Relaxed surfaces of Ta3Au4 (I4/mmm)

Miller indices refer to the conventional cell with roughly a = 2.9 Å, c = 27.7 Å. A slab's termination, or an adsorbate's site, needn't be the most stable one. Unless it was free, the lattice is the bulk crystal's, which may come from another functional.

A (001) slab (4 Au and 3 Ta atoms), relaxed in RPBE:
7
Lattice="2.9489 0 0 0 2.9489 0 0 0 27.2081" pbc="T T F"
Au 0 0 7.488
Ta 1.474 1.474 9.451
Au 0 0 11.53
Ta 1.474 1.474 13.604
Au 0 0 15.679
Ta 1.474 1.474 17.757
Au 0 0 19.72

A (001) slab with O added as an adsorbate (20 Au, 1 O and 15 Ta atoms), relaxed in RPBE with the first 20 atoms held:
36
Lattice="2.9489 5.8977 0 -5.8977 2.9489 0 0 0 27.2081" pbc="T T F"
Au 0 0 6.238
Au -2.949 2.949 6.238
Au 0 2.949 6.238
Au -2.949 5.898 6.238
Au 0 5.898 6.238
Ta -1.474 1.474 8.201
Ta -4.423 4.423 8.201
Ta -1.474 4.423 8.201
Ta 1.474 4.423 8.201
Ta -1.474 7.372 8.201
Au 0 0 10.28
Au -2.949 2.949 10.28
Au 0 2.949 10.28
Au -2.949 5.898 10.28
Au 0 5.898 10.28
Ta -1.474 1.474 12.354
Ta -4.423 4.423 12.354
Ta -1.474 4.423 12.354
Ta 1.474 4.423 12.354
Ta -1.474 7.372 12.354
Au -0.008 0.027 14.434
Au -2.941 2.922 14.434
Au -0.027 2.941 14.434
Au -2.949 5.898 14.383
Au 0.027 5.906 14.434
Ta -4.402 4.416 16.458
Ta -1.467 4.444 16.458
Ta 1.467 4.402 16.458
Ta -1.495 7.379 16.458
Ta -1.474 1.474 16.728
Au 0.213 3.067 18.485
Au -3.067 3.162 18.485
Au -0.213 5.78 18.485
Au -2.949 5.898 18.494
Au -2.831 8.634 18.485
O -1.474 1.474 18.728
